Relaxed structures: amorphous Ge18Si6Se76

A learned potential made each cell by melting and quenching, and set its density. DFT then relaxed only the atoms.

A cell of the glass (Ge14Se60Si5), relaxed in r2SCAN-D3:
79
Lattice="13.7948 0 0 0 13.7948 0 0 0 13.7948" pbc="T T T"
Se 1.327 10.772 0.121
Se 11.916 1.398 0.208
Se 3.276 3.798 0.195
Se 6.772 2.246 0.302
Ge 11.905 3.782 0.313
Se 8.469 9.362 0.542
Ge 5.564 4.285 0.623
Se 4.577 9.327 1.177
Se 9.998 4.679 1.427
Se 12.497 8.85 1.472
Se 13.772 4.496 1.594
Se 3.726 12.812 2.141
Ge 0.271 10.46 2.207
Se 8.209 8.34 2.619
Se 12.966 12.541 2.598
Se 6.357 4.641 2.842
Ge 5.846 8.357 2.941
Ge 3.724 10.589 3.014
Se 2.319 0.492 3.322
Se 10.422 3.379 3.351
Ge 12.681 4.079 3.654
Se 4.915 6.263 3.693
Se 1.693 9.749 3.934
Se 3.817 2.078 4.278
Se 5.295 9.942 4.652
Si 12.217 12.145 4.691
Se 13.699 2.269 4.822
Se 1.549 5.672 4.807
Se 13.022 6.001 5.04
Se 10.455 13.572 5.074
Se 11.205 10.15 5.19
Se 8.567 5.723 5.435
Se 6.589 12.962 5.898
Ge 1.358 3.665 6.13
Se 0.165 12.569 6.12
Se 7.897 7.847 6.205
Si 10.048 11.751 6.363
Se 3.27 2.312 6.549
Se 9.12 2.559 6.825
Se 4.103 6.899 6.759
Se 7.878 11.247 6.863
Ge 11.547 3.138 7.483
Si 8.871 4.683 7.462
Se 6.329 0.783 7.567
Ge 6.272 7.086 7.77
Se 3.846 11.613 7.921
Si 13.117 11.862 8.107
Se 0.528 4.681 8.179
Se 10.74 5.284 8.534
Se 2.729 7.625 8.521
Se 13.684 9.715 8.545
Se 10.869 12.048 8.484
Se 6.952 5.042 8.711
Ge 4.017 9.464 9.234
Ge 5.351 13.17 9.225
Se 6.255 8.804 9.442
Se 11.698 1.517 9.527
Se 0.328 13.301 9.583
Se 9.961 8.915 9.726
Ge 2.441 12.272 9.896
Se 1.383 3.432 9.965
Se 8.705 0.058 10.281
Ge 12.205 9.392 10.416
Se 7.81 2.21 10.542
Se 3.678 0.39 10.558
Se 6.962 12.334 10.765
Ge 13.104 2.698 10.96
Se 9.327 7.132 11.131
Se 3.115 10.355 11.215
Se 13.42 7.872 11.784
Se 11.88 4.539 11.88
Se 4.218 6.455 11.892
Se 12.003 11.118 12.03
Se 8.468 2.95 12.641
Se 0.137 1.425 12.821
Si 13.242 9.624 13.239
Se 6.145 6.29 13.258
Se 9.917 7.788 13.28
Se 2.63 6.017 13.532

A cell of the glass (Ge14Se60Si5), relaxed in r2SCAN-D3:
79
Lattice="13.7948 0 0 0 13.7948 0 0 0 13.7948" pbc="T T T"
Se 10.117 4.538 0.61
Se 3.566 8.315 0.658
Se 6.646 5.645 0.767
Ge 9.809 6.865 1.009
Se 0.211 4.616 1.346
Se 0.214 9.814 1.429
Se 8.498 0.145 1.538
Se 10.089 10.346 1.649
Se 7.652 7.444 1.837
Ge 11.827 4.821 2.258
Se 11.994 13.157 2.529
Ge 12.235 10.774 2.61
Se 5.559 12.065 2.621
Si 9.832 12.428 2.58
Se 11.379 7.095 2.792
Ge 6.856 0.154 3.265
Se 5.854 2.285 3.258
Se 3.675 5.007 3.548
Se 11.438 3.253 3.999
Se 4.717 8.981 4.137
Se 0.926 2.325 4.319
Se 9.164 3.823 4.351
Se 0.505 6.831 4.493
Se 0.835 9.205 4.494
Ge 4.325 11.324 4.5
Se 2.102 12.201 4.528
Se 8.999 11.724 4.599
Se 12.455 9.963 4.856
Ge 2.998 3.286 5.022
Se 4.713 1.68 5.303
Ge 2.666 6.276 5.308
Se 8.018 13.736 5.314
Se 12.988 13.278 6.054
Se 4.05 7.998 6.159
Ge 0.464 1.431 6.466
Se 9.065 4.223 6.6
Se 8.744 8.182 6.733
Si 2.649 12.466 6.745
Se 4.851 11.848 6.759
Se 2.589 4.584 6.976
Se 10.116 6.465 6.959
Se 2.549 0.856 7.495
Se 13.109 3.012 7.809
Se 10.025 0.573 7.863
Se 11.6 10.636 7.942
Se 1.5 11.08 8.142
Si 13.283 12.197 8.065
Ge 11.854 1.453 9.087
Se 8.033 11.325 9.148
Se 9.811 6.072 9.426
Se 7.142 1.613 9.598
Ge 8.64 13.571 9.642
Se 13.298 13.537 9.898
Se 4.142 3.347 10.071
Se 11.503 9.961 10.205
Se 11.547 4.894 10.367
Se 3.82 13.271 10.364
Se 3.047 6.988 10.634
Se 1.182 5.551 10.762
Ge 5.144 1.364 10.855
Se 10.936 2.671 10.922
Si 9.518 10.919 10.858
Se 4.596 9.899 11.142
Ge 2.451 3.752 11.687
Se 9.715 13.074 11.693
Se 0.777 9.149 11.874
Se 8.562 9.4 12.315
Se 6.317 6.376 12.361
Se 1.041 2.006 12.478
Se 10.133 7.631 12.537
Se 6.013 11.168 12.541
Si 4.422 12.812 12.516
Ge 4.014 6.646 12.823
Ge 2.86 9.872 12.789
Se 13.169 10.577 13.08
Se 5.239 1.028 13.227
Se 13.148 3.461 13.203
Se 3.307 4.585 13.727
Se 2.667 12.042 13.749

A cell of the glass (Ge15Se62Si5), relaxed in r2SCAN-D3:
82
Lattice="13.9645 0 0 0 13.9645 0 0 0 13.9645" pbc="T T T"
Se 5.209 12.824 0.12
Se 13.754 13.491 0.164
Se 1.111 6.042 0.273
Se 3.456 5.953 0.274
Se 3.421 2.18 0.463
Se 9.699 4.905 0.994
Se 12.913 2.758 1.126
Se 9.979 0.326 1.238
Se 7.999 8.22 1.317
Ge 12.32 0.541 1.794
Se 6.354 13.572 2.036
Se 6.607 3.51 2.455
Ge 9.437 6.742 2.512
Ge 4.437 2.507 2.602
Se 5.387 6.977 2.652
Se 11.531 7.805 3.03
Se 4.765 0.342 3.588
Se 2.562 3.623 3.56
Si 6.458 5.306 3.858
Se 13.034 13.689 3.895
Se 10.133 2.207 4.003
Se 3.465 7.482 3.951
Se 8.596 12.622 4.423
Se 8.579 5.834 4.512
Ge 3.322 5.355 4.992
Se 12.124 6.648 5.015
Ge 11.995 1.397 5.225
Se 6.598 9.478 5.199
Se 2.91 10.809 5.167
Ge 9.047 0.704 5.516
Se 2.264 0.527 5.657
Se 13.39 3.227 5.769
Se 5.475 4.953 5.866
Ge 7.657 11.352 6.2
Se 7.102 1.754 6.295
Ge 4.798 10.244 6.541
Ge 1.918 12.38 6.626
Se 1.837 5.494 6.858
Se 13.546 12.073 6.875
Se 11.836 7.926 6.953
Se 10.808 0.456 7.09
Ge 0.998 1.971 7.059
Se 5.816 12.156 7.497
Se 0.114 8.475 7.648
Se 3.6 8.545 7.694
Se 9.381 10.751 7.749
Se 2.58 3.554 7.906
Se 8.541 7.152 7.91
Se 10.005 3.838 8.238
Ge 8.025 2.537 8.339
Si 13.738 10.558 8.579
Se 2.941 12.393 8.742
Se 13.766 0.921 8.837
Se 5.001 7.165 8.99
Se 8.092 9.225 8.957
Se 6.193 3.625 9.382
Ge 9.57 5.786 9.57
Se 8.235 0.656 9.779
Se 11.841 10.584 9.873
Se 13.429 2.928 10.027
Se 1.399 11.169 10.069
Se 11.735 6.579 10.152
Se 1.497 7.354 10.671
Ge 6.451 1.775 10.859
Se 4.321 0.77 11.117
Ge 3.826 7.246 11.051
Se 8.248 5.528 11.535
Se 11.318 1.325 11.833
Se 0.834 2.637 11.909
Se 12.835 10.944 12.008
Se 4.253 5.179 12.165
Se 4.518 9.205 12.2
Se 11.873 5.522 12.265
Ge 1.087 8.014 12.894
Se 10.314 13.505 13.04
Se 6.967 2.112 13.131
Si 9.841 6.157 13.069
Si 13.209 1.542 13.161
Se 12.881 8.946 13.209
Si 4.985 0.977 13.297
Se 9.704 8.405 13.642
Se 2.642 9.679 13.564

A cell of the glass (Ge15Se61Si4), relaxed in r2SCAN-D3:
80
Lattice="13.8575 0 0 0 13.8575 0 0 0 13.8575" pbc="T T T"
Ge 6.321 6.347 0.128
Se 4.6 8.016 0.055
Se 9.632 0.314 0.162
Si 9.904 6.067 0.528
Se 5.446 4.281 0.844
Se 0.19 10.905 0.786
Ge 11.739 11.934 0.942
Se 6.021 0.731 1.046
Si 11.371 3.706 1.299
Se 0.793 2.55 1.554
Se 8.088 7.025 1.564
Se 10.327 9.939 1.823
Se 11.593 5.855 2.058
Se 2.674 13.608 2.32
Si 0.975 12.05 2.541
Se 7.339 1.25 2.831
Se 11.048 2.289 3.061
Se 4.451 12.223 3.079
Ge 13.318 1.635 3.292
Se 1.913 6.23 3.26
Se 3.873 7.496 3.547
Se 8.221 12.949 3.501
Se 13.015 13.119 3.51
Se 1.683 10.328 3.874
Se 4.795 3.673 3.997
Ge 4.892 5.873 4.936
Se 0.6 2.741 5.04
Se 3.415 11.456 5.023
Se 12.914 7.767 5.101
Se 7.179 6.497 5.244
Se 0.953 6.385 5.37
Se 8.131 4.369 5.511
Se 11.271 6.215 5.781
Se 8.251 13.351 5.766
Se 4.714 2.456 5.987
Se 10.137 9.678 6.489
Se 6.004 13.38 6.582
Se 6.081 9.365 6.66
Se 12.758 11.987 6.74
Ge 13.62 1.623 6.949
Se 0.791 13.323 6.884
Se 11.25 1.66 7.008
Ge 6.581 3.46 7.098
Se 3.804 5.842 7.067
Se 1.687 9.325 7.488
Ge 10.777 7.669 7.589
Ge 8.182 9.274 7.785
Ge 5.945 11.409 7.885
Se 5.67 5.249 8.386
Se 7.694 1.889 8.498
Se 8.764 7.199 8.75
Se 0.699 2.641 8.889
Ge 13.725 9.573 8.987
Se 12.347 11.47 8.981
Ge 11.173 2.608 9.201
Se 3.986 11.933 9.165
Se 12.889 4.251 9.265
Se 12.543 7.575 9.254
Se 7.788 11.05 9.297
Ge 3.08 9.772 9.365
Se 9.002 3.472 9.67
Se 4.646 8.171 10.036
Se 9.82 13.529 10.091
Se 11.677 0.962 10.82
Se 1.27 9.976 11.091
Se 5.143 2.003 11.68
Se 3.142 4.911 11.725
Se 6.804 5.621 11.771
Ge 3.573 7.203 11.952
Se 1.258 7.809 12.002
Se 7.882 9.397 12.339
Se 11.189 11.013 12.291
Ge 9.367 12.664 12.293
Si 5.181 4.061 12.428
Se 10.619 7.238 12.577
Se 7.261 11.623 12.698
Se 7.402 1.167 12.96
Ge 9.936 9.339 13.482
Se 12.983 2.85 13.785
Se 9.577 3.896 13.765

A cell of the glass (Ge14Se61Si5), relaxed in r2SCAN-D3:
80
Lattice="13.8556 0 0 0 13.8556 0 0 0 13.8556" pbc="T T T"
Ge 1.22 10.269 0.046
Se 4.357 13.066 0.034
Se 3.338 9.245 0.479
Ge 12.438 0.349 0.558
Ge 5.813 5.916 0.612
Se 7.71 11.02 0.777
Se 0.906 0.035 0.927
Se 7.803 4.683 0.909
Se 3.79 4.922 1.324
Se 10.165 7.754 1.448
Se 6.447 7.792 1.948
Se 0.803 11.787 1.898
Si 8.38 6.522 2.141
Se 11.16 0.801 2.541
Se 12.663 5.231 2.804
Ge 8.57 11.961 2.778
Se 1.885 7.707 3.201
Se 10.884 12.425 3.156
Si 11.06 6.783 3.309
Se 4.355 10.783 3.395
Ge 3.436 5.893 3.472
Se 7.113 13.621 3.665
Se 5.082 2.958 4.141
Se 9.137 5.906 4.208
Ge 0.058 6.621 4.272
Se 8.103 10.188 4.313
Se 5.407 6.657 4.603
Ge 6.214 11.621 4.606
Se 12.202 8.213 4.686
Se 2.525 4.163 4.843
Se 1.655 12.734 5.405
Ge 3.361 11.056 5.521
Se 0.91 5.542 6.14
Se 11.81 3.522 6.216
Se 5.619 3.239 6.309
Se 2.29 9.112 6.387
Se 4.765 5.612 6.685
Se 5.264 11.745 6.775
Se 8.418 1.801 6.917
Se 13.321 1.907 6.927
Se 9.045 13.367 7.115
Se 3.346 1.217 7.414
Se 6.924 5.944 7.65
Se 1.802 13.222 7.674
Se 10.051 3.23 7.75
Se 12.887 7.242 8.498
Se 2.35 9.839 8.659
Se 10.586 7.704 8.857
Se 0.048 2.807 9.044
Se 6.627 7.726 9.141
Se 2.541 7.495 9.223
Ge 2.364 2.306 9.252
Si 9.599 13.107 9.305
Se 11.889 13.054 9.526
Se 3.564 4.275 9.794
Se 8.666 11.09 9.921
Se 5.589 3.135 10.142
Se 5.649 13.272 10.071
Se 8.445 4.791 10.659
Se 9.1 0.891 10.828
Ge 13.283 7.435 10.815
Ge 10.105 6.486 10.874
Si 7.184 6.639 11.121
Se 2.214 0.878 11.151
Si 7.027 11.921 11.292
Se 1.716 7.264 11.378
Ge 11.267 0.153 11.597
Se 12.383 9.45 11.747
Se 5.842 10.028 11.803
Se 1.772 11.208 11.805
Ge 4.449 0.447 11.859
Se 12.047 5.666 11.866
Se 8.708 7.975 12.149
Se 5.216 6.385 12.223
Se 5.579 2.482 12.383
Se 12.317 1.981 12.662
Ge 3.937 10.975 12.853
Se 7.939 12.901 13.154
Se 11.46 12.37 13.314
Se 13.218 8.779 13.826

A cell of the glass (Ge14Se60Si5), relaxed in r2SCAN-D3:
79
Lattice="13.7948 0 0 0 13.7948 0 0 0 13.7948" pbc="T T T"
Se 0.277 1.529 0.241
Se 7.179 6.926 0.282
Ge 3.26 9.207 0.323
Se 3.526 3.673 0.559
Ge 0.119 3.755 1.039
Se 7.046 4.733 1.077
Se 5.312 10.101 1.156
Ge 10.585 5.071 1.326
Se 8.809 11.784 1.275
Ge 11.004 12.701 1.306
Se 11.125 7.386 1.396
Se 12.61 10.926 1.392
Ge 6.168 8.089 2.101
Se 1.779 9.005 2.205
Se 2.049 4.101 2.34
Se 12.181 3.872 2.61
Se 8.694 4.697 2.727
Se 3.87 0.501 2.774
Se 2.799 12.174 2.846
Se 4.622 6.493 2.887
Se 11.603 0.418 3.039
Se 7.764 8.621 3.797
Ge 3.158 8.032 3.906
Se 0.818 12.524 4.035
Se 13.424 7.463 4.187
Se 5.563 2.875 4.552
Se 9.164 2.056 4.694
Se 11.21 12.651 4.805
Si 4.254 1.012 4.971
Se 4.339 9.638 5.244
Se 1.688 6.768 5.262
Se 11.203 4.995 5.592
Si 6.372 8.692 5.612
Se 11.909 7.303 5.878
Se 8.636 11.447 5.942
Se 7.397 2.937 6.009
Se 2.345 1.603 6.131
Se 1.282 11.579 6.138
Ge 10.216 0.543 6.211
Se 5.014 13.093 6.257
Se 6.4 6.581 6.547
Ge 2.745 13.247 7.019
Se 12.159 1.515 7.221
Se 7.485 9.826 7.255
Se 9.861 4.765 7.47
Se 8.723 13.211 7.646
Se 3.381 5.419 8.187
Ge 5.199 6.856 8.574
Ge 11.051 3.02 8.666
Se 5.534 1.369 9.292
Se 4.373 8.96 9.284
Se 2.451 12.815 9.328
Se 9.394 1.712 9.733
Se 1.836 6.198 9.805
Se 8.159 3.831 9.902
Se 12.768 3.715 10.193
Ge 3.56 0.77 10.467
Se 6.593 6.209 10.47
Si 2.906 7.991 10.756
Se 2.344 2.754 10.874
Si 6.37 2.808 10.858
Se 11.546 7.093 11.058
Se 1.164 9.372 11.134
Se 9.094 10.816 11.127
Se 5.126 4.644 11.451
Si 12.018 5.035 11.903
Se 7.094 13.404 11.857
Se 8.575 8.963 12.45
Se 2.289 10.814 12.631
Se 3.655 0.009 12.735
Se 6.895 1.772 12.816
Se 3.588 7.248 12.831
Ge 9.023 12.511 12.828
Se 10.957 0.065 13.027
Se 10.26 4.077 13.006
Ge 10.83 8.296 13.024
Se 12.268 10.214 12.997
Ge 2.391 1.972 13.114
Se 0.122 5.403 13.129
